Relaxed crystal structures

MnPtAl (P-62m), relaxed in r2SCAN:
{"group": "P-62m", "cell": {"a": 6.665, "c": 3.56}, "sites": [["Mn", "3f", 0.4061, 0, 0], ["Pt", "3g", 0.7368, 0, 0.5], ["Al", "1a", 0, 0, 0], ["Al", "2d", "1/3", "2/3", 0.5]]}
